Relaxed point defects in Ca6Sn2O (Fm-3m)

Each is one defect in a periodic cell, named by the atoms that it adds and removes. Nearby atoms may have rearranged, and its site needn't be the most stable one. Unless it was free, the lattice is the bulk crystal's, which may come from another functional.

One interstitial Ag atom (AgCa36O6Sn12, charge +1), loosely relaxed in r2SCAN:
55
Lattice="9.8309 -4.9154 4.9154 9.8309 4.9154 -4.9154 4.9154 9.8309 4.9154" pbc="T T T"
Sn 7.375 2.487 -2.485
Sn 12.291 2.74 -2.486
Ca 9.845 4.958 -2.521
Sn 12.301 7.399 -2.488
Ca 2.433 0.075 -0.068
Ca 4.965 2.533 -0.052
Ca 14.74 2.506 -0.105
Ca 12.229 9.906 -0.092
O 9.79 0.017 0.04
Ca 17.313 -0.025 0.046
Ca 9.822 2.411 -0.026
O 14.76 4.934 -0.032
Ca 17.147 4.925 -0.031
Ca 7.358 4.957 0.026
Ca 12.369 4.958 -0.014
Ca 14.752 7.349 0.02
Ca 9.879 7.465 -0.04
Ca 14.852 12.356 -0.009
Ca 7.392 -0.024 0.055
Ca 12.215 0.039 0.371
Ca 20.087 9.788 2.333
Ca 9.714 -0.007 2.419
Sn 7.385 2.473 2.416
Sn 17.236 2.486 2.428
Ca 4.861 4.905 2.352
Ca 14.792 4.87 2.359
Ca 9.947 4.961 2.449
Sn 17.23 7.201 2.427
Sn 7.401 7.391 2.424
Sn 12.315 7.408 2.424
Ca 9.886 9.836 2.38
Ca 4.921 0.085 2.487
Ca 14.877 0.057 2.518
Sn 12.331 2.483 2.454
Ca 19.689 4.93 2.47
Ca 14.432 9.87 2.504
Ag 17.286 9.909 2.504
Ca 7.476 4.873 4.594
Ca 12.354 -0.015 4.839
O 9.924 4.925 4.833
Ca 12.318 4.981 4.767
Ca 9.831 -2.496 4.897
O 14.773 0.016 4.887
Ca 14.75 2.416 4.919
Ca 9.907 2.532 4.864
Ca 17.274 4.884 4.93
O 19.681 4.948 4.887
Ca 9.794 7.322 4.91
Ca 19.598 7.355 4.875
Ca 14.809 7.456 4.88
Sn 12.348 2.459 7.34
Ca 14.733 4.945 7.405
Sn 12.307 7.368 7.356
Sn 17.215 7.372 7.367
O 14.764 4.936 9.807

One interstitial Ag atom (AgCa36O6Sn12, charge -1), loosely relaxed in r2SCAN:
55
Lattice="9.8309 -4.9154 4.9154 9.8309 4.9154 -4.9154 4.9154 9.8309 4.9154" pbc="T T T"
Ca 10.141 5.018 -2.57
Sn 12.322 7.359 -2.501
Sn 12.317 2.469 -2.44
Ag 8.189 3.591 -1.242
Ca 2.476 0.101 -0.086
Ca 14.781 2.517 -0.055
Ca 5.134 2.564 -0.094
Ca 9.853 7.405 -0.148
Ca 12.213 9.719 -0.137
O 9.866 0.005 0.032
O 19.657 0.017 0.004
O 14.76 4.926 0.003
Ca 17.152 4.962 -0.042
Ca 14.764 12.354 -0.013
Ca 12.395 4.933 0.071
Ca 14.763 7.34 0.115
Ca 10.062 2.367 0.308
Ca 7.182 5.401 0.408
Sn 12.032 11.831 2.009
Ca 9.847 -0.133 2.422
Sn 17.197 2.49 2.441
Ca 14.788 4.85 2.413
Ca 9.841 9.676 2.351
Ca 19.699 9.767 2.414
Sn 7.365 -2.454 2.464
Ca 4.908 0.114 2.517
Sn 12.362 2.449 2.513
Sn 7.395 2.492 2.489
Ca 4.838 4.839 2.456
Ca 19.601 4.953 2.465
Sn 12.321 7.347 2.456
Sn 17.207 7.373 2.453
Ca 14.733 9.953 2.532
Ca 14.86 0.044 2.555
Ca 9.839 5.029 2.553
Sn 7.327 7.476 2.598
Ca 9.889 2.528 4.846
O 19.584 4.811 4.813
Ca 9.759 -2.509 4.934
Ca 12.357 -0.088 4.905
Ca 7.432 4.89 4.947
O 9.84 4.94 4.929
Ca 17.23 4.85 4.921
Ca 12.239 5.014 4.904
Ca 19.581 7.257 4.885
Ca 14.8 7.439 4.85
Ca 12.363 9.823 4.902
Ca 17.208 9.806 4.937
O 14.736 0.046 4.955
Ca 14.538 2.46 4.985
Ca 9.795 7.353 5.037
Ca 22.177 9.75 4.981
Sn 12.254 2.465 7.34
Sn 17.209 7.373 7.36
Ca 14.72 4.99 7.452

One interstitial Ag atom (AgCa36O6Sn12, atomic moments summing to 0.3 μB), relaxed in r2SCAN:
55
Lattice="9.8309 -4.9154 4.9154 9.8309 4.9154 -4.9154 4.9154 9.8309 4.9154" pbc="T T T"
Sn 7.373 2.481 -2.456
Sn 12.283 2.762 -2.494
Ca 9.843 4.961 -2.527
Sn 12.292 7.39 -2.489
Ca 2.427 0.072 -0.054
Ca 9.825 2.411 -0.051
Ca 14.716 2.483 -0.114
Ca 12.235 9.917 -0.086
Ca 7.404 -0.021 0.039
O 9.805 0.015 0.036
Ca 17.311 -0.036 0.048
Ca 4.962 2.533 -0.024
O 14.766 4.932 -0.032
Ca 17.148 4.919 -0.022
Ca 7.362 4.958 0.033
Ca 12.379 4.958 -0.026
Ca 14.779 7.366 0.026
Ca 9.884 7.466 -0.021
Ca 14.873 12.335 0.041
Ca 12.24 0.043 0.353
Ca 20.071 9.8 2.347
Ca 9.73 0.005 2.414
Sn 7.384 2.46 2.402
Sn 17.236 2.495 2.437
Ca 4.85 4.914 2.356
Ca 14.795 4.883 2.35
Sn 17.233 7.169 2.425
Sn 7.404 7.404 2.418
Sn 12.304 7.403 2.431
Ca 9.881 9.859 2.374
Ca 14.881 0.044 2.511
Ca 4.918 0.073 2.498
Sn 12.325 2.493 2.463
Ca 19.689 4.926 2.474
Ca 9.939 4.951 2.458
Ca 14.452 9.862 2.5
Ag 17.283 9.901 2.492
Ca 7.457 4.873 4.592
Ca 12.36 -0.014 4.834
O 9.911 4.932 4.84
Ca 12.309 4.976 4.786
Ca 19.574 7.378 4.827
Ca 9.82 -2.499 4.884
O 14.778 0.016 4.888
Ca 14.749 2.415 4.892
Ca 9.893 2.536 4.893
Ca 17.283 4.893 4.917
O 19.689 4.95 4.892
Ca 9.79 7.326 4.899
Ca 14.817 7.456 4.891
Sn 12.346 2.462 7.32
Sn 12.314 7.378 7.346
Ca 14.733 4.927 7.405
Sn 17.204 7.363 7.378
O 14.763 4.935 9.799
